Relaxed structures from a DFT study of these cases:
- interstitial N in Ru2Al3 (I4/mmm)
- off-center N on Al's site in Ru2Al3 (I4/mmm)
- off-center N on Ru's site in Ru2Al3 (I4/mmm)

They can include metastable forms and reference structures, such as a clean host or a free molecule. Learned potentials proposed many of the starting structures, and made any amorphous part.

A periodic cell (Al146NRu98), relaxed in r2SCAN:
245
Lattice="0 0 -14.2891 -10.7692 -10.7692 7.1445 -10.7692 10.7692 7.1445" pbc="T T T"
Ru -1.542 -1.541 -12.804
Al -3.074 -3.075 -11.522
Al -3.074 0.001 -11.524
Al -3.083 3.082 -11.516
Al -4.612 -4.614 -9.915
Al -4.613 -1.54 -9.914
Al -4.62 1.541 -9.917
Al -1.542 1.542 -9.926
Al -4.618 4.614 -9.915
Ru -6.148 -0.003 -8.651
Ru -3.08 0.003 -8.659
Ru -6.159 3.078 -8.656
Ru -3.08 3.078 -8.658
Ru -6.151 6.15 -8.655
Ru -6.147 -3.078 -8.649
Al -1.561 -1.516 -7.169
Al -1.543 1.544 -7.158
Al -7.717 4.63 -7.162
Al -10.769 -10.738 -7.121
Al -10.769 -7.676 -7.135
Al -7.679 -7.678 -7.136
Al -10.769 -4.612 -7.142
Al -7.688 -4.613 -7.141
Al -10.769 -1.54 -7.143
Al -7.688 -1.54 -7.142
Al -4.589 -1.543 -7.132
Al -10.769 1.531 -7.142
Al -7.687 1.531 -7.144
Al -4.6 1.524 -7.138
Al -10.769 4.591 -7.136
Al -4.619 4.615 -7.148
Al -10.769 7.641 -7.142
Al -7.7 7.673 -7.145
Ru -9.227 9.228 -5.66
Ru -12.311 -9.219 -5.633
Ru -9.227 -9.219 -5.633
Ru -12.311 -6.148 -5.629
Ru -9.227 -6.148 -5.629
Ru -12.312 -3.075 -5.629
Ru -9.226 -3.075 -5.629
Ru -6.138 -3.077 -5.63
Ru -12.312 -0.003 -5.629
Ru -9.226 -0.003 -5.629
Ru -6.139 -0.008 -5.629
Ru -3.039 -0.026 -5.592
Ru -12.313 3.067 -5.632
Ru -9.225 3.067 -5.632
Ru -6.149 3.07 -5.639
Ru -3.082 3.082 -5.639
Ru -12.311 6.138 -5.618
Ru -9.227 6.138 -5.618
Ru -6.157 6.151 -5.636
Al -10.769 -7.684 -4.371
Al -7.686 -7.687 -4.372
Al -13.853 -4.612 -4.371
Al -10.769 -4.612 -4.371
Al -7.685 -4.612 -4.371
Al -13.855 -1.539 -4.371
Al -10.769 -1.538 -4.372
Al -7.684 -1.539 -4.371
Al -4.6 -1.548 -4.362
Al -13.856 1.532 -4.374
Al -10.769 1.535 -4.373
Al -7.682 1.532 -4.374
Al -4.605 1.533 -4.373
Al -13.856 4.601 -4.375
Al -10.769 4.597 -4.367
Al -7.682 4.601 -4.375
Al -4.622 4.617 -4.377
Al -10.769 7.694 -4.368
Al -7.695 7.695 -4.377
Al -10.769 10.765 -4.375
Al -9.227 -9.227 -2.782
Al -12.311 -6.152 -2.773
Al -9.228 -6.152 -2.773
Al -15.394 -3.078 -2.767
Al -12.311 -3.074 -2.771
Al -9.227 -3.074 -2.771
Al -6.145 -3.078 -2.767
Al -15.397 -0.002 -2.768
Al -12.311 0 -2.769
Al -9.227 0 -2.769
Al -6.141 -0.002 -2.768
Al -3.049 -0.014 -2.777
Al -15.394 3.067 -2.769
Al -12.312 3.066 -2.772
Al -9.226 3.066 -2.772
Al -6.144 3.067 -2.769
Al -12.31 6.148 -2.79
Al -9.229 6.148 -2.79
Al -6.157 6.155 -2.771
Al -12.307 9.229 -2.785
Al -9.231 9.229 -2.785
Ru -10.769 7.683 -1.558
Ru -10.769 -10.762 -1.536
Ru -10.769 -7.69 -1.517
Ru -13.849 -4.613 -1.513
Ru -10.769 -4.613 -1.516
Ru -7.689 -4.613 -1.513
Ru -4.618 -4.62 -1.511
Ru -16.952 -1.543 -1.512
Ru -13.857 -1.538 -1.512
Ru -10.769 -1.538 -1.512
Ru -7.682 -1.538 -1.512
Ru -4.586 -1.543 -1.512
Ru -16.937 1.534 -1.514
Ru -13.854 1.534 -1.509
Ru -10.769 1.535 -1.508
Ru -7.685 1.534 -1.509
Ru -4.601 1.534 -1.514
Ru -16.916 4.618 -1.507
Ru -13.85 4.607 -1.518
Ru -10.769 4.606 -1.523
Ru -7.688 4.607 -1.518
Ru -4.622 4.618 -1.507
Ru -13.847 7.689 -1.511
Ru -7.692 7.689 -1.511
Al -9.226 -9.225 -0.014
Al -12.31 -6.148 -0.006
Al -9.228 -6.148 -0.006
Al -15.391 -3.077 0
Al -12.309 -3.076 -0.001
Al -9.229 -3.076 -0.001
Al -6.148 -3.077 0
Al -18.474 -0.005 -0.003
Al -15.393 0 0
Al -12.309 -0.001 0.001
Al -9.229 -0.001 0.001
Al -6.146 0 0
Al -3.064 -0.005 -0.003
Al -15.377 3.083 0.007
Al -12.309 3.082 0.004
Al -9.229 3.082 0.004
Al -6.162 3.083 0.007
Al -3.09 3.091 0.008
Al -12.335 6.114 -0.018
Al -9.203 6.114 -0.018
Al -15.362 6.156 0.011
Al -6.177 6.156 0.011
Ru -10.769 7.673 1.294
Ru -10.769 -10.747 1.451
Ru -10.769 -7.675 1.501
Ru -7.688 -7.687 1.505
Ru -13.85 -4.615 1.511
Ru -10.769 -4.612 1.511
Ru -7.688 -4.615 1.511
Ru -16.926 -1.539 1.509
Ru -13.849 -1.539 1.511
Ru -10.769 -1.538 1.512
Ru -7.689 -1.539 1.511
Ru -4.613 -1.539 1.509
Ru -16.921 1.542 1.511
Ru -13.846 1.538 1.513
Ru -10.769 1.539 1.511
Ru -7.693 1.538 1.513
Ru -4.618 1.542 1.511
Ru -16.915 4.62 1.514
Ru -13.829 4.624 1.536
Ru -10.769 4.623 1.517
Ru -7.709 4.624 1.536
Ru -4.624 4.62 1.514
Ru -13.799 7.688 1.549
Ru -7.74 7.688 1.549
Al -12.319 -9.2 2.737
Al -9.22 -9.2 2.737
Al -12.312 -6.147 2.767
Al -9.226 -6.147 2.767
Al -15.39 -3.077 2.768
Al -12.31 -3.077 2.77
Al -9.228 -3.077 2.77
Al -6.149 -3.077 2.768
Al -18.464 0.001 2.765
Al -15.388 -0.002 2.769
Al -12.309 -0.002 2.771
Al -9.23 -0.002 2.771
Al -6.151 -0.002 2.769
Al -15.376 3.081 2.775
Al -12.304 3.071 2.777
Al -9.234 3.071 2.777
Al -6.162 3.081 2.775
Al -15.378 6.15 2.777
Al -12.216 6.209 2.82
Al -9.322 6.209 2.82
Al -6.16 6.15 2.777
Al -12.161 9.137 2.787
Al -9.377 9.137 2.787
N -10.769 9.108 4.162
Al -10.769 -10.559 4.367
Al -13.854 -7.678 4.375
Al -10.769 -7.67 4.375
Al -7.684 -7.678 4.375
Al -13.853 -4.613 4.376
Al -10.769 -4.614 4.375
Al -7.685 -4.613 4.376
Al -16.925 -1.54 4.375
Al -13.852 -1.541 4.377
Al -10.769 -1.541 4.375
Al -7.686 -1.541 4.377
Al -16.918 1.541 4.372
Al -13.85 1.532 4.375
Al -10.769 1.531 4.376
Al -7.688 1.532 4.375
Al -16.92 4.614 4.374
Al -13.823 4.628 4.371
Al -10.769 4.604 4.399
Al -7.716 4.628 4.371
Al -13.839 7.666 4.385
Al -7.7 7.666 4.385
Ru -12.315 -9.212 5.649
Ru -9.223 -9.212 5.649
Ru -12.311 -6.149 5.635
Ru -9.227 -6.149 5.635
Ru -15.391 -3.078 5.64
Ru -12.31 -3.078 5.633
Ru -9.228 -3.078 5.633
Ru -18.458 0.003 5.63
Ru -15.39 -0.003 5.638
Ru -12.309 -0.005 5.634
Ru -9.229 -0.005 5.634
Ru -18.458 3.078 5.631
Ru -15.38 3.078 5.633
Ru -12.309 3.06 5.635
Ru -9.23 3.06 5.635
Ru -12.283 6.156 5.638
Ru -9.255 6.156 5.638
Ru -12.236 9.184 5.625
Ru -9.302 9.184 5.625
Al -13.85 -4.613 7.148
Al -19.977 -1.516 7.12
Al -13.85 -1.54 7.147
Al -13.851 1.531 7.146
Al -16.92 4.615 7.141
Al -13.821 4.63 7.127
Al -13.838 7.673 7.144
Al -16.949 -1.543 7.157
Al -16.939 1.524 7.151
Ru -15.4 -3.077 8.659
Ru -18.499 -0.026 8.698
Ru -15.4 -0.008 8.66
Ru -15.389 3.07 8.65
Ru -15.381 6.151 8.653
Al -16.939 -1.548 9.927
Al -16.934 1.533 9.916
Al -16.917 4.617 9.912
Al -18.49 -0.014 11.512

A periodic cell (Al147NRu97), relaxed in r2SCAN:
245
Lattice="0 0 -14.2891 -10.7692 -10.7692 7.1445 -10.7692 10.7692 7.1445" pbc="T T T"
Ru -1.541 1.543 -12.773
Ru -1.543 -1.534 -12.73
Al -3.09 -3.077 -11.5
Al -3.096 0.019 -11.51
Al -3.082 3.083 -11.519
Al -4.626 -4.617 -9.921
Al -4.626 -1.537 -9.921
Al -1.553 -1.524 -9.932
Al -4.636 1.559 -9.922
Al -4.624 4.622 -9.918
Ru -6.154 -3.077 -8.651
Ru -6.159 0.007 -8.66
Ru -3.092 0.015 -8.676
Ru -6.166 3.089 -8.664
Ru -3.084 3.082 -8.66
Ru -6.166 6.157 -8.665
Al -4.626 -1.511 -7.157
Al -1.58 -1.496 -7.197
Al -1.565 1.549 -7.157
Al -10.769 -10.757 -7.12
Al -7.694 -7.695 -7.149
Al -7.695 -4.619 -7.146
Al -7.695 -1.534 -7.146
Al -7.694 1.541 -7.149
Al -4.608 1.531 -7.141
Al -10.769 4.604 -7.12
Al -7.681 4.604 -7.135
Al -4.618 4.617 -7.149
Al -10.769 7.692 -7.047
Ru -3.115 -3.077 -5.691
Ru -9.228 -9.227 -5.628
Ru -12.309 -6.154 -5.634
Ru -9.23 -6.154 -5.634
Ru -6.149 -6.15 -5.633
Ru -12.305 -3.077 -5.632
Ru -9.234 -3.077 -5.632
Ru -6.168 -3.077 -5.635
Ru -12.309 0 -5.634
Ru -9.23 0 -5.634
Ru -6.149 -0.003 -5.633
Ru -3.047 -0.03 -5.621
Ru -12.31 3.073 -5.628
Ru -9.228 3.073 -5.628
Ru -6.143 3.066 -5.634
Ru -3.074 3.072 -5.633
Ru -12.312 6.149 -5.585
Ru -9.226 6.149 -5.585
Ru -6.15 6.151 -5.628
Al -10.769 -10.756 -4.356
Al -10.769 -7.687 -4.377
Al -7.687 -7.686 -4.375
Al -13.846 -4.615 -4.373
Al -10.769 -4.616 -4.375
Al -7.692 -4.615 -4.373
Al -4.612 -4.606 -4.373
Al -13.846 -1.538 -4.373
Al -10.769 -1.538 -4.375
Al -7.692 -1.538 -4.373
Al -4.612 -1.548 -4.373
Al -13.851 1.532 -4.375
Al -10.769 1.533 -4.377
Al -7.687 1.532 -4.375
Al -4.594 1.517 -4.373
Al -13.865 4.596 -4.365
Al -10.769 4.603 -4.356
Al -7.673 4.596 -4.365
Al -4.609 4.61 -4.375
Al -10.769 7.692 -4.337
Al -12.309 -9.22 -2.776
Al -9.229 -9.22 -2.776
Al -12.308 -6.153 -2.77
Al -9.23 -6.153 -2.77
Al -15.386 -3.077 -2.772
Al -12.308 -3.077 -2.771
Al -9.23 -3.077 -2.771
Al -6.152 -3.077 -2.772
Al -15.393 -0.006 -2.774
Al -12.308 0 -2.77
Al -9.23 0 -2.77
Al -6.145 -0.006 -2.774
Al -3.03 -0.047 -2.799
Al -15.405 3.056 -2.777
Al -12.309 3.066 -2.776
Al -9.229 3.066 -2.776
Al -6.133 3.056 -2.777
Al -3.071 3.068 -2.774
Al -12.322 6.139 -2.787
Al -9.216 6.139 -2.787
Ru -10.769 -7.692 -1.506
Ru -13.849 -4.614 -1.514
Ru -10.769 -4.615 -1.512
Ru -7.69 -4.614 -1.514
Ru -16.935 -1.542 -1.52
Ru -13.849 -1.54 -1.514
Ru -10.769 -1.539 -1.512
Ru -7.69 -1.54 -1.514
Ru -4.604 -1.542 -1.52
Ru -16.935 1.527 -1.52
Ru -13.853 1.533 -1.516
Ru -10.769 1.538 -1.506
Ru -7.685 1.533 -1.516
Ru -4.604 1.527 -1.52
Ru -1.535 1.527 -1.52
Ru -16.928 4.608 -1.516
Ru -13.861 4.6 -1.531
Ru -10.769 4.618 -1.517
Ru -7.677 4.6 -1.531
Ru -4.61 4.608 -1.516
Ru -13.844 7.692 -1.517
Ru -10.769 7.692 -1.508
Ru -7.695 7.692 -1.517
Ru -10.769 10.767 -1.517
Ru -1.549 -1.528 -1.424
Al -12.35 6.112 -0.053
Al -9.189 6.112 -0.053
Al -12.312 -6.151 -0.001
Al -9.227 -6.151 -0.001
Al -6.151 -6.152 -0.004
Al -18.45 -3.077 0.024
Al -15.388 -3.077 -0.005
Al -12.308 -3.077 -0.001
Al -9.23 -3.077 -0.001
Al -6.15 -3.077 -0.005
Al -3.089 -3.077 0.024
Al -18.45 0.012 0.01
Al -15.387 -0.002 -0.004
Al -12.312 -0.003 -0.001
Al -9.227 -0.003 -0.001
Al -6.151 -0.002 -0.004
Al -3.088 0.012 0.01
Al -15.377 3.085 0.003
Al -12.335 3.067 -0.013
Al -9.204 3.067 -0.013
Al -6.162 3.085 0.003
Al -3.075 3.074 -0.004
Al -15.395 6.127 -0.013
Al -6.144 6.127 -0.013
Ru -10.769 -10.732 1.454
Ru -10.769 -7.678 1.51
Ru -7.696 -7.697 1.511
Ru -13.846 -4.616 1.511
Ru -10.769 -4.613 1.512
Ru -7.692 -4.616 1.511
Ru -4.62 -4.618 1.516
Ru -16.919 -1.536 1.516
Ru -13.846 -1.538 1.511
Ru -10.769 -1.541 1.512
Ru -7.692 -1.538 1.511
Ru -4.62 -1.536 1.516
Ru -16.912 1.549 1.51
Ru -13.843 1.543 1.511
Ru -10.769 1.524 1.51
Ru -7.696 1.543 1.511
Ru -4.626 1.549 1.51
Ru -13.816 4.645 1.524
Ru -10.769 4.578 1.454
Ru -7.722 4.645 1.524
Ru -4.62 4.619 1.511
Ru -19.995 -1.534 1.559
Al -12.151 6.311 2.644
Al -9.388 6.311 2.644
Al -12.151 9.074 2.644
Al -9.388 9.074 2.644
Al -12.298 -9.234 2.771
Al -9.24 -9.234 2.771
Al -12.308 -6.154 2.771
Al -9.231 -6.154 2.771
Al -6.16 -6.159 2.77
Al -18.449 -3.077 2.789
Al -15.379 -3.077 2.768
Al -12.308 -3.077 2.77
Al -9.23 -3.077 2.77
Al -6.16 -3.077 2.768
Al -18.442 0.019 2.779
Al -15.378 0.005 2.77
Al -12.308 0 2.771
Al -9.231 0 2.771
Al -6.16 0.005 2.77
Al -15.363 3.098 2.771
Al -12.298 3.081 2.771
Al -9.24 3.081 2.771
Al -6.175 3.098 2.771
N -10.769 7.692 2.801
Al -13.799 4.662 4.345
Al -7.739 4.662 4.345
Al -10.769 -7.694 4.373
Al -16.912 -4.617 4.368
Al -13.846 -4.616 4.375
Al -10.769 -4.616 4.374
Al -7.693 -4.616 4.375
Al -19.985 -1.524 4.357
Al -16.912 -1.537 4.368
Al -13.846 -1.538 4.375
Al -10.769 -1.538 4.374
Al -7.693 -1.538 4.375
Al -13.84 1.547 4.371
Al -10.769 1.54 4.373
Al -7.699 1.547 4.371
Al -16.902 1.559 4.367
Al -16.914 4.622 4.371
Al -10.769 4.658 4.378
Al -13.804 7.692 4.378
Al -7.735 7.692 4.378
Al -10.769 10.727 4.378
Al -10.769 7.692 4.635
Ru -12.307 -6.156 5.631
Ru -9.232 -6.156 5.631
Ru -15.385 -3.077 5.638
Ru -12.307 -3.077 5.632
Ru -9.231 -3.077 5.632
Ru -18.446 0.015 5.613
Ru -15.38 0.007 5.629
Ru -12.307 0.003 5.631
Ru -9.232 0.003 5.631
Ru -18.454 3.082 5.629
Ru -15.373 3.089 5.625
Ru -12.304 3.089 5.624
Ru -9.234 3.089 5.624
Ru -15.373 6.157 5.624
Ru -12.318 6.143 5.72
Ru -9.22 6.143 5.72
Al -10.769 -7.696 7.139
Al -13.843 -4.619 7.143
Al -10.769 -4.616 7.144
Al -19.958 -1.496 7.092
Al -16.913 -1.511 7.132
Al -13.843 -1.534 7.143
Al -10.769 -1.538 7.144
Al -19.973 1.549 7.132
Al -16.931 1.531 7.148
Al -13.844 1.541 7.14
Al -10.769 1.542 7.139
Al -13.858 4.604 7.154
Ru -18.424 -3.077 8.598
Ru -15.37 -3.077 8.654
Ru -18.491 -0.03 8.668
Ru -15.389 -0.003 8.656
Ru -15.396 3.066 8.655
Al -16.927 -4.606 9.916
Al -16.927 -1.548 9.916
Al -16.945 1.517 9.916
Al -18.508 -0.047 11.49
Al -18.468 3.068 11.515
Ru -20.003 1.527 12.769
Ru -19.989 -1.528 12.865
